Relaxed crystal structures

RbNbO3 (Pm-3m), relaxed in PBEsol:
{"group": "Pm-3m", "cell": {"a": 4.026}, "sites": [["Rb", "1a", 0, 0, 0], ["Nb", "1b", 0.5, 0.5, 0.5], ["O", "3c", 0, 0.5, 0.5]]}
